Relaxed structures: P42/mnm ZnF2(100) on Cmc21 K2S3(110)

6 cells of ZnF2(100) on 2 of K2S3(110), with [001] along [1-10]; the film is strained by +4.6% and −2.1% in the plane and −2.0% along its normal. The learned potential PET-MAD placed the film on the substrate, for up to three pairs of terminations. DFT then relaxed up to 6 Å on each side of the interface, with the rest of the substrate held and the rest of the film rigid, and the same atoms of each slab alone.

The interface (96 F, 32 K, 48 S and 48 Zn atoms), relaxed in r2SCAN+rVV10:
224
Lattice="6.1305 0 0 0 14.6928 0 0 0 56" pbc="T T F"
S 2.32 0.836 7.206
S 2.32 8.182 7.206
K 5.366 0.17 7.305
K 5.366 7.517 7.305
S 1.277 2.196 8.373
S 1.277 9.542 8.373
K 1.996 5.571 9.055
K 1.996 12.918 9.055
S 5.08 4.868 9.185
S 5.08 12.214 9.185
S 0.63 1.19 10.089
S 0.63 8.536 10.089
K 3.714 2.012 10.208
K 3.714 9.359 10.208
S 4.521 6.028 10.833
S 4.521 13.374 10.833
S 3.162 4.857 11.916
S 3.162 12.203 11.916
K 0.095 3.683 12.143
K 0.095 11.029 12.143
K 1.27 0.01 13.002
K 1.27 7.356 13.002
S 4.366 1.186 13.217
S 4.366 8.532 13.217
S 3.016 2.363 14.289
S 3.016 9.71 14.289
K 3.821 5.715 14.882
K 3.821 13.062 14.882
S 0.783 4.859 15.094
S 0.783 12.205 15.094
S 2.392 1.186 15.896
S 2.392 8.532 15.896
K 5.485 2.042 16.108
K 5.485 9.389 16.108
S 0.159 6.037 16.7
S 0.159 13.383 16.7
S 4.94 4.859 17.772
S 4.94 12.205 17.772
K 1.905 3.683 17.987
K 1.905 11.029 17.987
K 3.087 0.01 18.857
K 3.087 7.356 18.857
S 0.052 1.186 19.072
S 0.052 8.532 19.072
S 4.833 2.363 20.144
S 4.833 9.71 20.144
K 5.638 5.715 20.737
K 5.638 13.062 20.737
S 2.6 4.859 20.949
S 2.6 12.205 20.949
S 4.21 1.186 21.751
S 4.21 8.532 21.751
K 1.171 2.042 21.962
K 1.171 9.389 21.962
S 1.976 6.037 22.555
S 1.976 13.383 22.555
S 0.626 4.859 23.627
S 0.626 12.205 23.627
K 3.723 3.683 23.842
K 3.723 11.029 23.842
K 4.887 0.077 24.622
K 4.867 7.354 24.776
S 1.948 1.212 24.856
S 1.887 8.549 24.973
S 0.562 2.425 25.855
S 0.458 9.613 26.049
K 1.219 13.314 26.449
S 4.396 4.69 26.695
K 1.349 5.718 26.668
S 4.024 12.36 26.967
S 6.016 1.237 27.432
S 6.011 8.406 27.66
K 2.951 1.921 27.874
S 4.019 5.752 28.413
S 4.081 13.758 28.48
K 0.089 11.287 28.675
K 2.777 8.544 29.397
S 2.75 4.489 29.57
K 5.792 3.466 29.656
S 2.435 13.476 29.825
F 4.328 1.428 30.543
F 4.57 10.883 30.534
F 1.118 1.593 30.685
F 1.353 10.532 30.658
F 1.083 6.887 30.821
F 4.213 6.991 30.959
Zn 2.892 11.65 31.104
Zn 2.71 0.73 31.478
Zn 2.664 5.802 31.526
Zn 5.776 0.815 31.732
Zn 5.735 6.067 31.75
Zn 5.869 10.372 31.984
F 1.05 4.713 32.366
F 4.325 4.77 32.431
F 1.155 14.48 32.529
F 4.25 14.503 32.539
F 4.256 9.61 32.702
F 2.711 2.312 32.9
F 5.778 12.185 32.907
F 5.742 2.358 32.963
F 1.183 9.725 33.002
F 2.741 12.171 32.974
F 2.643 7.114 33.133
F 5.773 7.26 33.252
Zn 1.172 3.293 33.861
Zn 4.212 3.317 33.885
Zn 4.164 8.17 34.008
Zn 1.175 13.047 33.969
Zn 4.256 13.076 33.99
Zn 1.185 8.174 34.127
F 2.678 4.217 34.813
F 5.767 4.197 34.855
F 2.699 13.996 34.897
F 5.779 14.005 34.895
F 2.723 9.012 35.1
F 5.707 9.049 35.071
F 1.162 1.745 35.26
F 4.223 1.751 35.272
F 4.216 6.597 35.322
F 1.162 11.569 35.304
F 4.228 11.562 35.29
F 1.161 6.609 35.362
Zn 2.692 0.831 36.259
Zn 5.757 0.831 36.259
Zn 2.692 5.729 36.259
Zn 5.757 5.729 36.259
Zn 2.692 10.626 36.259
Zn 5.757 10.626 36.259
F 1.159 4.815 37.215
F 4.225 4.815 37.215
F 1.159 9.712 37.215
F 4.225 9.712 37.215
F 1.159 14.61 37.215
F 4.225 14.61 37.215
F 2.689 2.368 37.596
F 5.754 2.368 37.596
F 2.689 7.265 37.596
F 5.754 7.265 37.596
F 2.689 12.163 37.596
F 5.754 12.163 37.596
Zn 1.157 3.28 38.554
Zn 4.222 3.28 38.554
Zn 1.157 8.178 38.554
Zn 4.222 8.178 38.554
Zn 1.157 13.075 38.554
Zn 4.222 13.075 38.554
F 2.689 4.192 39.512
F 5.755 4.192 39.512
F 2.689 9.089 39.512
F 5.755 9.089 39.512
F 2.689 13.987 39.512
F 5.755 13.987 39.512
F 1.16 1.741 39.888
F 4.225 1.741 39.888
F 1.16 6.639 39.888
F 4.225 6.639 39.888
F 1.16 11.537 39.888
F 4.225 11.537 39.888
Zn 2.692 0.831 40.847
Zn 5.757 0.831 40.847
Zn 2.692 5.729 40.847
Zn 5.757 5.729 40.847
Zn 2.692 10.626 40.847
Zn 5.757 10.626 40.847
F 1.159 4.815 41.804
F 4.225 4.815 41.804
F 1.159 9.712 41.804
F 4.225 9.712 41.804
F 1.159 14.61 41.804
F 4.225 14.61 41.804
F 2.689 2.368 42.184
F 5.754 2.368 42.184
F 2.689 7.265 42.184
F 5.754 7.265 42.184
F 2.689 12.163 42.184
F 5.754 12.163 42.184
Zn 1.157 3.28 43.142
Zn 4.222 3.28 43.142
Zn 1.157 8.178 43.142
Zn 4.222 8.178 43.142
Zn 1.157 13.075 43.142
Zn 4.222 13.075 43.142
F 2.69 4.192 44.101
F 5.755 4.192 44.101
F 2.69 9.09 44.101
F 5.755 9.09 44.101
F 2.69 13.987 44.101
F 5.755 13.987 44.101
F 1.158 1.746 44.483
F 4.223 1.746 44.483
F 1.158 6.644 44.483
F 4.223 6.644 44.483
F 1.158 11.541 44.483
F 4.223 11.541 44.483
Zn 2.69 0.829 45.439
Zn 5.755 0.829 45.439
Zn 2.69 5.726 45.439
Zn 5.755 5.726 45.439
Zn 2.69 10.624 45.439
Zn 5.755 10.624 45.439
F 1.158 4.791 46.387
F 4.223 4.791 46.387
F 1.158 9.689 46.387
F 4.223 9.689 46.387
F 1.158 14.586 46.387
F 4.223 14.586 46.387
F 2.689 2.274 46.839
F 5.754 2.274 46.839
F 2.689 7.172 46.839
F 5.754 7.172 46.839
F 2.689 12.069 46.839
F 5.754 12.069 46.839
Zn 1.159 3.321 47.76
Zn 4.224 3.321 47.76
Zn 1.159 8.218 47.76
Zn 4.224 8.218 47.76
Zn 1.159 13.116 47.76
Zn 4.224 13.116 47.76
F 2.69 3.85 48.789
F 5.755 3.85 48.789
F 2.69 8.747 48.789
F 5.755 8.747 48.789
F 2.69 13.645 48.789
F 5.755 13.645 48.789

The strained slab of P42/mnm ZnF2(100) alone (96 F and 48 Zn atoms), relaxed in r2SCAN+rVV10:
144
Lattice="6.1305 0 0 0 14.6928 0 0 0 32" pbc="T T F"
F 1.136 1.455 6.928
F 4.201 1.456 6.928
F 1.135 6.352 6.927
F 4.2 6.353 6.927
F 1.135 11.251 6.927
F 4.201 11.25 6.928
Zn 2.668 0.93 7.956
Zn 5.733 0.93 7.956
Zn 2.668 5.827 7.955
Zn 5.733 5.827 7.955
Zn 2.668 10.725 7.956
Zn 5.734 10.725 7.956
F 1.135 4.763 8.859
F 4.2 4.763 8.859
F 1.135 9.661 8.86
F 4.2 9.661 8.86
F 1.135 14.559 8.86
F 4.2 14.558 8.86
F 2.667 2.392 9.326
F 5.732 2.392 9.326
F 2.667 7.289 9.326
F 5.732 7.289 9.325
F 2.667 12.186 9.327
F 5.733 12.186 9.327
Zn 1.135 3.335 10.269
Zn 4.2 3.335 10.269
Zn 1.135 8.232 10.269
Zn 4.2 8.232 10.269
Zn 1.135 13.13 10.269
Zn 4.2 13.129 10.269
F 2.667 4.255 11.22
F 5.732 4.255 11.22
F 2.667 9.153 11.22
F 5.732 9.153 11.22
F 2.667 14.05 11.22
F 5.732 14.05 11.22
F 1.134 1.801 11.602
F 4.199 1.801 11.602
F 1.134 6.698 11.602
F 4.199 6.699 11.602
F 1.134 11.596 11.601
F 4.199 11.595 11.601
Zn 2.667 0.886 12.557
Zn 5.732 0.886 12.557
Zn 2.667 5.784 12.557
Zn 5.732 5.784 12.557
Zn 2.667 10.682 12.557
Zn 5.732 10.682 12.557
F 1.135 4.87 13.514
F 4.2 4.87 13.514
F 1.135 9.767 13.514
F 4.2 9.767 13.514
F 1.135 14.665 13.514
F 4.2 14.665 13.514
F 2.664 2.423 13.894
F 5.729 2.423 13.894
F 2.664 7.32 13.894
F 5.729 7.32 13.894
F 2.664 12.218 13.894
F 5.729 12.218 13.894
Zn 1.132 3.335 14.852
Zn 4.198 3.335 14.852
Zn 1.132 8.233 14.852
Zn 4.198 8.233 14.852
Zn 1.132 13.13 14.852
Zn 4.198 13.13 14.852
F 2.665 4.247 15.81
F 5.73 4.247 15.81
F 2.665 9.145 15.81
F 5.73 9.145 15.81
F 2.665 14.042 15.81
F 5.73 14.042 15.81
F 1.135 1.797 16.186
F 4.201 1.797 16.186
F 1.135 6.694 16.186
F 4.201 6.694 16.186
F 1.135 11.592 16.186
F 4.201 11.592 16.186
Zn 2.667 0.886 17.145
Zn 5.732 0.886 17.145
Zn 2.667 5.784 17.145
Zn 5.732 5.784 17.145
Zn 2.667 10.682 17.145
Zn 5.732 10.682 17.145
F 1.135 4.87 18.102
F 4.2 4.87 18.102
F 1.135 9.767 18.102
F 4.2 9.767 18.102
F 1.135 14.665 18.102
F 4.2 14.665 18.102
F 2.664 2.423 18.482
F 5.729 2.423 18.482
F 2.664 7.32 18.482
F 5.729 7.32 18.482
F 2.664 12.218 18.482
F 5.729 12.218 18.482
Zn 1.132 3.335 19.441
Zn 4.198 3.335 19.441
Zn 1.132 8.233 19.441
Zn 4.198 8.233 19.441
Zn 1.132 13.13 19.441
Zn 4.198 13.13 19.441
F 2.665 4.247 20.399
F 5.73 4.247 20.399
F 2.665 9.145 20.399
F 5.73 9.145 20.399
F 2.665 14.042 20.399
F 5.73 14.042 20.399
F 1.133 1.801 20.781
F 4.199 1.801 20.781
F 1.133 6.699 20.781
F 4.199 6.699 20.781
F 1.133 11.596 20.781
F 4.199 11.596 20.781
Zn 2.666 0.884 21.738
Zn 5.731 0.884 21.738
Zn 2.666 5.781 21.738
Zn 5.731 5.781 21.738
Zn 2.666 10.679 21.738
Zn 5.731 10.679 21.738
F 1.133 4.846 22.686
F 4.198 4.846 22.686
F 1.133 9.744 22.686
F 4.198 9.744 22.686
F 1.133 14.642 22.686
F 4.198 14.642 22.686
F 2.664 2.329 23.138
F 5.729 2.329 23.138
F 2.664 7.227 23.138
F 5.729 7.227 23.138
F 2.664 12.125 23.138
F 5.729 12.125 23.138
Zn 1.134 3.376 24.058
Zn 4.199 3.376 24.058
Zn 1.134 8.273 24.058
Zn 4.199 8.273 24.058
Zn 1.134 13.171 24.058
Zn 4.199 13.171 24.058
F 2.666 3.905 25.087
F 5.731 3.905 25.087
F 2.666 8.803 25.087
F 5.731 8.803 25.087
F 2.666 13.7 25.087
F 5.731 13.7 25.087
